Relaxed surfaces of NaYZn2F8 (I422)

Miller indices refer to the conventional cell with roughly a = 5.4 Å, c = 10.5 Å. A slab's termination, or an adsorbate's site, needn't be the most stable one. Unless it was free, the lattice is the bulk crystal's, which may come from another functional.

A (112) slab (32 F, 4 Na, 4 Y and 8 Zn atoms), relaxed in r2SCAN with the first 22 atoms held:
48
Lattice="6.4187 0 0 0 7.5216 0 0 0 26.6527" pbc="T T F"
F 6.399 3.329 10.98
F 6.322 0.432 11.087
F 2.918 5.707 11.398
Y 4.215 0 11.803
Zn 1.006 1.88 11.803
Na 4.215 3.761 11.803
Zn 1.006 5.641 11.803
F 5.512 5.707 12.207
F 2.108 0.432 12.518
F 2.031 3.329 12.625
F 5.006 1.815 12.907
F 1.221 5.575 13.745
F 4.196 7.089 14.028
F 4.119 4.193 14.134
F 0.715 1.946 14.446
Na 2.012 0 14.85
Zn 5.221 1.88 14.85
Y 2.012 3.761 14.85
Zn 5.221 5.641 14.85
F 3.309 1.946 15.255
F 6.324 4.193 15.566
F 6.247 7.089 15.673
F 5.264 5.364 7.567
F 1.885 4.519 7.902
F 2.463 7.29 7.898
F 4.965 2.03 8.182
Zn 3.423 5.612 8.45
Zn 3.221 1.366 8.747
Na 0.081 7.501 8.673
F 1.307 2.024 8.8
Y 6.342 3.832 8.776
F 4.271 4.215 9.568
F 4.327 7.128 9.559
F 0.605 5.627 9.88
F 3.275 1.742 10.67
F 2.952 5.503 15.983
F 5.622 1.867 16.773
F 1.956 0.454 17.085
F 1.9 3.367 17.094
Y 6.304 0.071 17.876
Zn 3.006 5.127 17.906
F 4.92 5.785 17.853
Na 6.146 3.741 17.98
Zn 2.804 1.851 18.203
F 1.262 5.791 18.471
F 4.342 0.758 18.751
F 3.764 3.53 18.755
F 0.963 1.603 19.085

A (101) slab (48 F, 6 Na, 6 Y and 12 Zn atoms), relaxed in r2SCAN with the first 28 atoms held:
72
Lattice="5.3186 0 0 0 11.6839 0 0 0 29.5067" pbc="T T F"
F 4.341 5.055 12.386
F 1.682 10.897 12.386
Na 2.659 3.421 12.752
Na 0 9.263 12.752
F 4.341 1.787 13.119
F 1.682 7.629 13.119
F 1.589 1.509 13.664
F 4.248 7.351 13.664
Zn 0 5.737 13.936
Zn 2.659 11.579 13.936
F 0.978 4.08 14.292
F 3.637 9.922 14.292
F 3.73 3.802 14.836
F 1.071 9.644 14.836
Y 0 2.21 15.12
Y 2.659 8.052 15.12
F 3.73 0.619 15.404
F 1.071 6.461 15.404
F 0.978 0.34 15.949
F 3.637 6.182 15.949
Zn 2.659 4.526 16.304
Zn 0 10.368 16.304
F 1.589 2.912 16.577
F 4.248 8.754 16.577
F 4.341 2.634 17.121
F 1.682 8.476 17.121
Na 2.659 1 17.488
Na 0 6.842 17.488
F 4.53 7.508 7.478
Na 2.938 6.15 8.033
Na 5.18 11.528 8.22
F 1.39 9.85 8.434
F 1.047 3.456 8.724
F 3.685 4.168 8.735
F 3.256 0.812 8.933
Zn 0.126 8.254 8.919
F 4.139 9.802 9.027
F 1.028 6.343 9.161
Zn 2.596 2.57 9.398
F 0.975 0.457 10.046
F 3.876 6.479 10.141
Y 5.275 4.699 10.274
Y 2.515 10.47 10.293
F 1.102 8.612 10.639
F 4.002 2.783 10.787
F 1.236 2.848 11.16
F 3.541 8.835 11.405
Zn 5.315 1.303 11.521
Zn 2.583 7.139 11.473
F 4.122 11.438 11.497
F 1.606 5.434 11.607
F 4.406 11.179 17.836
F 1.566 5.104 17.885
Zn 0.235 3.497 18.42
F 4.124 4.82 18.496
F 1.543 10.66 18.599
Zn 2.576 8.961 18.783
F 0.972 1.686 18.941
F 3.659 7.336 18.902
F 1.195 7.459 19.453
F 3.579 1.144 19.918
Y 5.258 11.387 19.913
F 1.037 3.995 20.146
Y 2.692 5.689 20.09
F 3.704 9.837 20.082
Zn 2.147 2.297 20.657
F 3.351 3.745 20.98
Zn 0.281 7.824 21.193
F 0.71 9.661 21.16
F 1.023 0.95 21.402
F 4.129 6.691 21.388
F 1.526 6.463 21.772

A (213) slab (48 F, 6 Na, 6 Y and 12 Zn atoms), relaxed in r2SCAN with the first 26 atoms held:
72
Lattice="6.4187 0 0 2.2035 11.6867 0 0 0 26.892" pbc="T T F"
F 4.312 11.123 11.396
Na 4.215 2.836 11.573
F 2.918 4.82 11.69
F 6.322 7.071 11.975
F 3.425 8.507 11.96
F 5.006 0.669 12.132
Zn 1.006 4.651 12.063
F 2.031 2.204 12.254
F 5.512 4.609 12.471
Y 4.215 6.467 12.554
F 6.399 9.894 12.628
Zn 7.425 8.282 13.044
F 2.108 6.697 13.358
Na 4.215 10.097 13.534
F 0.715 0.395 13.652
F 4.119 2.645 13.937
F 1.221 4.081 13.922
Zn 5.221 0.226 14.025
F 5.006 7.93 14.094
F 2.031 9.465 14.216
F 3.309 0.184 14.432
Y 2.012 2.041 14.515
F 4.196 5.469 14.589
Zn 5.221 3.856 15.006
F 6.324 2.272 15.319
Na 2.012 5.672 15.496
F 5.324 2.256 7.471
Na 6.384 0.139 7.72
F 2.059 4.69 7.924
F 5.343 5.471 7.901
F 1.645 2.064 8.035
Zn 3.579 1.899 8.344
F 3.087 10.004 8.31
F 6.296 11.641 8.321
Y 6.578 3.793 8.57
Zn 3.545 5.566 8.866
F 2.516 7.226 9.033
F 4.245 3.631 9.325
Na 6.627 7.335 9.657
Zn 3.26 8.92 9.843
F 5.244 9.137 9.825
F 6.164 0.205 9.931
F 3.147 1.341 10.186
F 7.132 5.181 10.195
F 4.525 6.37 10.369
F 6.6 2.735 10.506
F 7.795 9.218 10.526
Y 6.384 10.913 10.499
Zn 1.157 1.047 10.927
F 7.094 7.725 15.885
F 7.731 11.387 15.933
Zn 5.147 7.796 15.981
F 4.239 9.658 16.036
F 2.884 3.526 16.171
F 6.345 4.842 16.312
F 3.237 7.287 16.473
F 1.978 1.113 16.585
Y 1.996 9.391 16.588
Zn 4.969 11.059 17.356
Na 6.14 1.184 17.497
F 6.404 9.771 17.541
Zn 2.928 2.501 17.83
F 5.364 6.863 17.776
F 3.09 10.908 17.955
F 4.816 3.205 18.057
F 3.718 0.806 18.372
Y 6.208 4.85 18.42
F 1.769 5.696 18.514
Zn 3.414 6.784 18.513
F 1.172 3.047 18.559
F 2.509 8.424 18.609
F 4.457 5.504 19.597
